Relaxed structures: Im-3m W(111) on P63/mmc NiSb(0001)

3 cells of W(111) on 4 of NiSb(0001), with [11-2] along [11-20]; the film is strained by +1.2% and +1.2% in the plane and −0.7% along its normal. The learned potential PET-MAD placed the film on the substrate, for up to three pairs of terminations. DFT then relaxed up to 6 Å on each side of the interface, with the rest of the substrate held and the rest of the film rigid, and the same atoms of each slab alone.

The interface (Ni20Sb20W39), relaxed in r2SCAN+rVV10:
79
Lattice="7.8296 0 0 -3.9148 6.7807 0 0 0 38.4" pbc="T T F"
Sb 1.958 1.128 7.612
Sb 5.873 1.128 7.612
Sb 0 4.518 7.612
Sb 3.915 4.518 7.612
Ni -1.956 3.389 8.829
Ni 1.959 3.389 8.829
Ni -3.913 6.779 8.829
Ni 0.002 6.779 8.829
Sb 0.002 2.261 10.023
Sb 3.917 2.261 10.023
Sb -1.955 5.651 10.023
Sb 1.96 5.651 10.023
Ni 1.956 3.389 11.37
Ni 5.871 3.389 11.37
Ni -0.001 6.779 11.37
Ni 3.913 6.779 11.37
Sb 1.957 1.13 12.615
Sb 5.872 1.13 12.615
Sb 0 4.52 12.615
Sb 3.915 4.52 12.615
Ni 0 0 13.891
Ni 3.915 0 13.891
Ni -1.957 3.39 13.891
Ni 1.957 3.39 13.891
Sb 0.027 2.299 15.166
Sb 3.919 2.259 15.204
Sb -1.928 5.61 15.163
Sb 1.921 5.646 15.165
Ni -3.906 6.78 16.282
Ni -1.867 3.366 16.511
Ni 1.938 3.478 16.519
Ni -0.058 6.716 16.509
Sb 5.855 1.034 17.588
Sb 1.892 1.197 17.592
Sb 4.012 4.552 17.593
Sb -0.003 4.524 18.178
Ni 0.004 0.004 18.776
Ni -1.249 2.431 19.519
Ni 2.416 4.471 19.511
Ni -1.188 6.634 19.52
W 5.272 0.036 20.197
W 1.309 2.189 20.197
W 5.151 4.545 20.199
W 3.911 2.256 20.989
W -0.004 4.518 21.02
W 3.91 6.777 21.127
W 2.61 0.003 21.98
W 6.517 2.26 21.978
W 2.609 4.514 21.977
W 1.301 2.259 22.83
W 5.218 4.515 22.831
W 1.298 6.776 22.829
W 3.911 2.258 23.741
W -0.003 4.518 23.754
W 3.911 6.778 23.798
W 6.518 2.261 24.654
W 2.603 4.513 24.654
W -1.305 6.778 24.655
W 1.3 2.257 25.566
W 5.215 4.517 25.566
W 1.3 6.777 25.566
W 3.911 2.256 26.481
W -0.004 4.516 26.481
W 3.911 6.777 26.481
W 6.521 2.256 27.376
W 2.606 4.516 27.376
W -1.309 6.776 27.376
W 1.302 2.255 28.308
W 5.216 4.515 28.308
W 1.301 6.775 28.308
W 3.914 2.255 29.212
W -0.001 4.515 29.212
W 3.914 6.775 29.212
W 6.522 2.253 30.03
W 2.607 4.514 30.03
W -1.308 6.774 30.03
W 1.299 2.255 30.81
W 5.214 4.515 30.81
W 1.299 6.775 30.81

The strained slab of Im-3m W(111) alone (W39), relaxed in r2SCAN+rVV10:
39
Lattice="7.8296 0 0 -3.9148 6.7807 0 0 0 24" pbc="T T F"
W 5.215 0.009 6.814
W 1.301 2.269 6.814
W -2.614 4.53 6.814
W -0.005 0.01 7.537
W 3.91 2.27 7.537
W -0.005 4.53 7.537
W 2.605 0.01 8.238
W -1.309 2.27 8.238
W 2.605 4.53 8.238
W 5.214 0.007 9.277
W 1.299 2.267 9.277
W 5.214 4.527 9.277
W 7.824 0.007 10.152
W 3.909 2.268 10.152
W -0.006 4.528 10.152
W 2.604 0.008 11.053
W 6.519 2.268 11.053
W 2.604 4.528 11.053
W 5.213 0.006 11.991
W 1.298 2.266 11.991
W 5.213 4.526 11.991
W 7.823 0.005 12.905
W 3.908 2.265 12.905
W -0.006 4.525 12.905
W 2.604 0.005 13.801
W 6.519 2.265 13.801
W 2.604 4.525 13.801
W 5.214 0.003 14.733
W 1.299 2.263 14.733
W 5.214 4.524 14.733
W 7.826 0.003 15.637
W 3.911 2.263 15.637
W -0.004 4.524 15.637
W 2.605 0.002 16.454
W 6.52 2.262 16.454
W 2.605 4.522 16.454
W 5.211 0.004 17.235
W 1.296 2.264 17.235
W 5.211 4.524 17.235

The interface (Ni20Sb20W39), relaxed in r2SCAN+rVV10:
79
Lattice="7.8296 0 0 -3.9148 6.7807 0 0 0 38.4" pbc="T T F"
Ni 1.954 3.386 7.43
Ni 5.869 3.386 7.43
Ni -0.003 6.776 7.43
Ni 3.912 6.776 7.43
Sb 1.955 1.127 8.381
Sb 5.869 1.127 8.381
Sb -0.003 4.518 8.381
Sb 3.912 4.518 8.381
Ni 0.002 0 9.841
Ni 3.916 0 9.841
Ni -1.956 3.39 9.841
Ni 1.959 3.39 9.841
Sb 0.002 2.261 11.06
Sb 3.917 2.261 11.06
Sb -1.956 5.651 11.06
Sb 1.959 5.651 11.06
Ni 0 0 12.338
Ni 3.915 0 12.338
Ni -1.957 3.39 12.338
Ni 1.957 3.39 12.338
Sb 1.957 1.13 13.613
Sb 5.872 1.13 13.613
Sb 0 4.52 13.613
Sb 3.915 4.52 13.613
Ni -1.949 3.376 14.864
Ni 1.92 3.403 14.944
Ni 0.034 6.767 14.885
Ni 3.89 6.76 14.921
Sb 3.851 2.253 16.074
Sb -1.874 5.632 16.073
Sb -0.017 2.191 16.178
Sb 1.942 5.638 16.236
Ni 5.773 3.206 17.368
Ni 4.025 0.19 17.534
Ni -3.683 6.558 17.488
Ni 1.597 3.498 17.633
Sb 6.308 0.967 18.596
Sb 3.806 4.186 18.614
Sb -0.694 4.841 18.685
Sb 2.062 1.368 19.089
W 4.595 1.602 20.442
W 0.943 3.732 20.425
W -3.17 6.101 20.39
W -0.515 1.556 21.229
W -0.532 6.061 21.208
W 3.41 3.816 21.308
W -1.819 3.803 22.12
W 2.073 6.061 22.107
W 2.086 1.54 22.152
W 4.701 1.542 23.02
W 0.783 3.805 23.026
W -3.134 6.061 23.016
W -0.517 1.539 23.926
W -0.525 6.065 23.917
W 3.392 3.802 23.963
W 2.087 1.536 24.825
W -1.826 3.8 24.809
W 2.085 6.065 24.809
W 4.696 1.54 25.736
W 0.781 3.8 25.736
W -3.134 6.06 25.736
W -0.523 1.539 26.651
W 3.392 3.799 26.651
W -0.523 6.059 26.651
W 2.087 1.539 27.546
W -1.827 3.799 27.546
W 2.087 6.059 27.546
W 4.697 1.537 28.478
W 0.783 3.797 28.478
W -3.132 6.058 28.478
W -0.52 1.537 29.383
W 3.395 3.797 29.383
W -0.52 6.057 29.383
W 2.088 1.536 30.2
W -1.826 3.796 30.2
W 2.088 6.056 30.2
W 4.694 1.537 30.981
W 0.78 3.798 30.981
W -3.135 6.058 30.981
